Relaxed point defects in Pb2SbI (R-3m)

Each is one defect in a periodic cell, named by the atoms that it adds and removes. Nearby atoms may have rearranged, and its site needn't be the most stable one. Unless it was free, the lattice is the bulk crystal's, which may come from another functional.

One interstitial In atom (I12InPb24Sb12, charge +3), relaxed in r2SCAN+rVV10:
49
Lattice="-9.2028 2.6566 -7.7628 -2.3007 -9.2981 -7.7628 -11.5035 1.3283 7.7628" pbc="T T T"
I -11.465 -3.985 -11.656
Pb -11.691 -6.733 -9.506
Pb -6.945 -6.612 -9.399
Pb -13.731 -2.697 -9.353
Pb -9.179 -2.695 -9.398
Sb -9.355 -5.387 -7.891
Sb -18.392 -5.153 -7.869
Sb -22.968 -5.289 -7.753
Sb -11.435 -1.324 -7.788
Sb -13.845 -5.356 -7.735
Pb -13.73 0.039 -6.163
Pb -9.236 -8.017 -6.125
Pb -4.559 -7.916 -6.11
Pb -20.71 -3.983 -6.093
Pb -11.577 -3.985 -6.111
Pb -16.074 -3.887 -6.109
Pb -9.158 0.021 -6.094
Pb -7.367 -4.255 -5.997
I -11.534 1.324 -3.961
I -16.094 1.411 -3.958
I -6.84 -6.721 -3.915
I -16.062 -6.554 -3.863
I -11.506 -6.643 -3.909
I -18.433 -2.664 -3.946
I -13.743 -2.67 -3.941
I -9.24 -2.567 -3.917
I -6.893 1.373 -3.894
I -4.619 -2.657 -3.587
Pb -16.099 -1.305 -2.058
Pb -9.031 -5.216 -1.858
Pb -2.254 -1.299 -1.656
Pb -13.741 -5.315 -1.611
Pb -11.522 -1.344 -1.602
Pb -6.916 -1.234 -1.582
Pb -18.372 2.711 -1.604
Pb -13.834 2.664 -1.606
Sb -11.354 -4.048 -0.112
Sb -16.088 -3.903 -0.063
Sb -6.85 -3.947 -0.062
Sb -18.325 -0.011 -0.022
Sb -13.875 -0.031 -0.027
Sb -9.268 0.008 0.023
Sb -4.564 0.056 -0.021
In -16.126 -1.354 1.271
Pb -9.108 -2.659 1.65
Pb -13.332 -2.828 1.763
Pb -11.532 1.324 1.756
Pb -16.022 1.819 1.778
I -11.419 -1.325 3.893

One interstitial In atom (I12InPb24Sb12, charge -1), loosely relaxed in r2SCAN+rVV10:
49
Lattice="-9.2028 2.6566 -7.7628 -2.3007 -9.2981 -7.7628 -11.5035 1.3283 7.7628" pbc="T T T"
I -11.486 -3.989 -11.677
Pb -11.607 -6.69 -9.543
Pb -6.981 -6.646 -9.46
Pb -13.772 -2.716 -9.37
Pb -9.204 -2.647 -9.386
Sb -9.366 -5.391 -7.904
Sb -4.82 -5.266 -7.752
Sb -18.324 -5.199 -7.807
Sb -15.977 -1.282 -7.781
Sb -11.498 -1.294 -7.8
Sb -13.804 -5.402 -7.714
Sb -6.854 -1.367 -7.709
Pb -9.169 -7.959 -6.175
Pb -4.631 -7.935 -6.154
Pb -7.193 -4.085 -6.169
Pb -11.519 -4.025 -6.117
Pb -20.596 -3.891 -6.117
Pb -16.062 -3.93 -6.135
Pb -13.774 0.021 -6.086
Pb -9.167 0.019 -6.143
I -6.954 1.325 -3.953
I -6.886 -6.765 -3.935
I -18.393 -2.636 -3.897
I -13.732 -2.61 -3.888
I -9.319 -2.586 -3.897
I -11.532 1.327 -3.937
I -11.454 -6.608 -3.84
I -15.9 -6.257 -3.751
I -5.261 -3.047 -3.786
I -16.038 1.385 -3.849
Pb -9.033 -5.21 -1.739
Pb -16.115 -1.334 -1.717
Pb -11.495 -1.286 -1.62
Pb -6.938 -1.306 -1.618
Pb -2.181 -1.285 -1.635
Pb -13.802 2.603 -1.611
Pb -18.352 2.68 -1.594
Pb -13.8 -5.15 -1.461
Sb -4.549 -0.028 -0.098
Sb -13.753 -7.908 0.01
Sb -11.242 -3.934 -0.043
Sb -13.838 -0.056 0.005
Sb -9.246 0.065 0.047
Pb -13.794 -2.967 1.508
Pb -9.046 -2.64 1.619
Pb -16.127 1.471 1.613
Pb -11.463 1.348 1.736
In -14.161 -0.394 3.122
I -11.09 -1.421 3.954

One interstitial In atom (I12InPb24Sb12, atomic moments summing to 0.5 μB), relaxed in r2SCAN+rVV10:
49
Lattice="-9.2028 2.6566 -7.7628 -2.3007 -9.2981 -7.7628 -11.5035 1.3283 7.7628" pbc="T T T"
I -11.495 -3.986 -11.68
Pb -11.582 -6.673 -9.527
Pb -6.96 -6.656 -9.455
Pb -13.785 -2.707 -9.395
Pb -9.22 -2.669 -9.428
Sb -9.327 -5.376 -7.869
Sb -4.684 -5.299 -7.785
Sb -18.333 -5.231 -7.791
Sb -11.495 -1.322 -7.789
Sb -13.793 -5.376 -7.721
Sb -22.942 -5.265 -7.733
Sb -6.884 -1.365 -7.748
Pb -7.078 -4.077 -6.202
Pb -9.195 -7.954 -6.121
Pb -4.605 -7.946 -6.123
Pb -11.501 -4.003 -6.099
Pb -20.593 -3.911 -6.086
Pb -16.064 -3.923 -6.139
Pb -13.801 0.003 -6.104
Pb -9.182 0.001 -6.13
I -6.888 -6.739 -3.914
I -11.47 -6.625 -3.859
I -18.379 -2.638 -3.883
I -13.746 -2.62 -3.882
I -9.275 -2.61 -3.908
I -11.531 1.309 -3.927
I -6.936 1.326 -3.924
I -16.048 1.366 -3.873
I -15.977 -6.283 -3.801
I -5.202 -3.017 -3.798
Pb -9.089 -5.247 -1.766
Pb -16.108 -1.323 -1.707
Pb -13.78 -5.245 -1.604
Pb -11.503 -1.284 -1.623
Pb -6.924 -1.299 -1.632
Pb -13.779 2.625 -1.628
Pb -18.352 2.673 -1.61
Pb -2.217 -1.289 -1.53
Sb -11.359 -3.963 -0.032
Sb -6.827 -3.949 -0.042
Sb -13.83 -0.025 0.02
Sb -4.575 -0.004 -0.042
Sb -9.232 0.05 0.034
Pb -13.779 -2.859 1.546
Pb -9.104 -2.647 1.617
Pb -16.201 1.456 1.604
Pb -11.433 1.365 1.693
In -14.115 -0.251 3.189
I -11.12 -1.417 3.95

One interstitial In atom (I12InPb24Sb12, charge +2, atomic moments summing to 0.5 μB), relaxed in r2SCAN+rVV10:
49
Lattice="-9.2028 2.6566 -7.7628 -2.3007 -9.2981 -7.7628 -11.5035 1.3283 7.7628" pbc="T T T"
I -11.491 -3.973 -11.676
Pb -11.674 -6.729 -9.487
Pb -6.909 -6.634 -9.419
Pb -13.728 -2.704 -9.351
Pb -9.194 -2.652 -9.423
Sb -9.326 -5.371 -7.901
Sb -18.399 -5.19 -7.88
Sb -11.445 -1.339 -7.754
Sb -13.832 -5.355 -7.714
Sb -22.961 -5.285 -7.747
Pb -9.241 -7.985 -6.112
Pb -4.547 -7.901 -6.138
Pb -20.685 -3.97 -6.119
Pb -11.545 -4.003 -6.099
Pb -16.099 -3.907 -6.117
Pb -13.736 0.04 -6.149
Pb -9.136 0.024 -6.129
Pb -7.308 -4.228 -6.041
I -11.519 1.329 -3.955
I -6.85 -6.68 -3.926
I -16.088 -6.593 -3.862
I -11.486 -6.63 -3.92
I -18.425 -2.659 -3.925
I -13.759 -2.661 -3.938
I -9.196 -2.586 -3.927
I -6.888 1.339 -3.907
I -16.094 1.385 -3.95
I -4.66 -2.663 -3.377
Pb -16.091 -1.305 -1.985
Pb -9.035 -5.215 -1.82
Pb -13.756 -5.329 -1.655
Pb -11.486 -1.314 -1.652
Pb -18.398 2.697 -1.651
Pb -13.788 2.674 -1.654
Pb -2.272 -1.311 -1.608
Pb -6.913 -1.224 -1.57
Sb -11.385 -4.036 -0.119
Sb -16.084 -3.944 -0.089
Sb -18.367 0.004 -0.06
Sb -13.82 0 -0.093
Sb -6.864 -3.954 -0.033
Sb -4.58 0.062 0.015
Sb -9.266 0.014 0.05
In -16.126 -1.342 1.385
Pb -9.138 -2.675 1.648
Pb -13.407 -2.779 1.716
Pb -11.535 1.321 1.701
Pb -16.006 1.743 1.737
I -11.472 -1.324 3.886

One interstitial In atom (I23InPb46Sb23, charge +1), relaxed in r2SCAN+rVV10:
93
Lattice="0 2.6566 15.5255 13.8042 -2.6566 7.7628 11.5035 11.9548 0" pbc="T T T"
Sb 0.03 0.028 0.054
Pb 2.298 1.351 1.685
Pb 11.531 9.338 1.688
I 6.913 -1.29 3.877
I 9.199 2.644 3.861
I 4.611 2.665 3.872
I 6.894 6.644 3.863
I 11.506 6.618 3.859
I 13.819 10.608 3.886
Pb 4.604 -0.01 6.118
Pb 9.229 -0.008 6.112
Pb 6.897 3.94 6.053
Pb 11.561 3.942 6.068
Pb 16.122 3.955 6.125
Pb 9.214 7.945 6.069
Pb 13.858 7.959 6.094
Pb 11.526 11.945 6.078
Pb 18.408 8.027 6.175
Sb 6.889 1.328 7.744
Sb 11.516 1.328 7.748
Sb 4.561 5.282 7.699
Sb 9.197 5.286 7.694
Sb 13.823 5.304 7.721
Sb 18.399 5.333 7.747
Sb 11.5 9.283 7.722
Sb 2.279 1.327 7.754
Sb 16.097 1.321 7.789
Sb 16.055 9.326 7.801
Sb 20.703 9.333 7.814
Pb 6.864 6.474 9.297
Pb 11.498 6.608 9.329
Pb 9.306 10.719 9.32
Pb 11.496 -1.295 9.431
Pb 9.181 2.646 9.374
Pb 4.564 2.661 9.396
Pb 13.78 2.687 9.406
Pb 18.371 2.677 9.414
Pb 16.062 6.662 9.419
Pb 20.685 6.671 9.422
Pb 13.745 10.645 9.422
Pb 18.368 10.659 9.429
I 9.146 -0.011 11.611
I 13.799 0.004 11.643
I 2.264 3.919 11.627
I 11.489 3.975 11.625
I 16.084 3.982 11.622
I 13.823 7.967 11.622
I 18.378 7.96 11.626
I 23 7.954 11.619
I 6.899 3.973 11.651
I 9.531 7.818 11.694
I 11.453 11.963 11.658
I 16.071 11.966 11.662
Pb 11.454 1.338 13.795
Pb 16.064 1.271 13.814
Pb 13.75 5.308 13.836
Pb 18.4 5.298 13.831
Pb 16.091 9.315 13.84
Pb 20.72 9.279 13.844
Pb 6.885 1.365 13.87
Pb 4.603 5.266 13.929
Pb 9.22 5.33 13.889
Pb 11.559 9.307 13.93
Pb 13.808 13.267 13.896
Pb 6.946 9.3 14.075
Sb 13.723 2.613 15.415
Sb 9.185 2.682 15.487
Sb 6.893 6.627 15.532
Sb 16.078 6.622 15.472
Sb 20.699 6.611 15.48
Sb 18.411 10.624 15.487
Sb 22.998 10.632 15.461
Sb 4.588 2.611 15.568
Sb 11.512 6.639 15.555
Sb 9.239 10.646 15.563
Sb 13.842 10.624 15.574
Pb 16.003 3.939 17.061
Pb 18.233 8.042 17.079
Pb 20.692 12.011 17.104
Pb 13.769 0.024 17.152
Pb 6.886 3.958 17.179
Pb 11.487 3.963 17.164
Pb 9.193 7.967 17.195
Pb 13.79 7.966 17.191
Pb 16.125 11.946 17.208
In 20.639 6.696 18.714
I 11.528 1.36 19.404
I 18.022 4.995 19.394
I 13.787 5.285 19.402
I 16.136 9.27 19.436
I 20.725 9.763 19.513
Pb 13.841 2.632 21.631
Pb 23.049 10.66 21.711
